Relaxed crystal structures

GdCu3Fe4O12 (Im-3), relaxed in r2SCAN+U:
{"group": "Im-3", "cell": {"a": 7.384}, "sites": [["Gd", "2a", 0, 0, 0], ["Cu", "6b", 0, 0.5, 0.5], ["Fe", "8c", 0.25, 0.25, 0.25], ["O", "24g", 0, 0.1654, 0.3098]]}

BaFe3Ti4O12 (Im-3), relaxed in r2SCAN+U:
{"group": "Im-3", "cell": {"a": 7.566}, "sites": [["Ba", "2a", 0, 0, 0], ["Fe", "6b", 0, 0.5, 0.5], ["Ti", "8c", 0.25, 0.25, 0.25], ["O", "24g", 0, 0.1936, 0.3033]]}

BaFe3Hf4O12 (Im-3), relaxed in r2SCAN+U:
{"group": "Im-3", "cell": {"a": 7.893}, "sites": [["Ba", "2a", 0, 0, 0], ["Fe", "6b", 0, 0.5, 0.5], ["Hf", "8c", 0.25, 0.25, 0.25], ["O", "24g", 0, 0.183, 0.3071]]}

KFe3Nb4O12 (Im-3), relaxed in r2SCAN+U:
{"group": "Im-3", "cell": {"a": 7.72}, "sites": [["K", "2a", 0, 0, 0], ["Fe", "6b", 0, 0.5, 0.5], ["Nb", "8c", 0.25, 0.25, 0.25], ["O", "24g", 0, 0.1909, 0.3065]]}

FeTiO3 (Immm), relaxed in r2SCAN+U:
{"group": "Immm", "cell": {"a": 7.431, "b": 7.45, "c": 7.481}, "sites": [["Fe", "2a", 0, 0, 0], ["Fe", "2b", 0, 0.5, 0.5], ["Fe", "2c", 0.5, 0.5, 0], ["Fe", "2d", 0.5, 0, 0.5], ["Ti", "8k", 0.25, 0.25, 0.25], ["O", "8l", 0, 0.19, 0.1958], ["O", "8m", 0.2983, 0, 0.3096], ["O", "8n", 0.3179, 0.2082, 0]]}

PbFe3Ti4O12 (Im-3), relaxed in r2SCAN+U:
{"group": "Im-3", "cell": {"a": 7.533}, "sites": [["Pb", "2a", 0, 0, 0], ["Fe", "6b", 0, 0.5, 0.5], ["Ti", "8c", 0.25, 0.25, 0.25], ["O", "24g", 0, 0.1921, 0.3024]]}
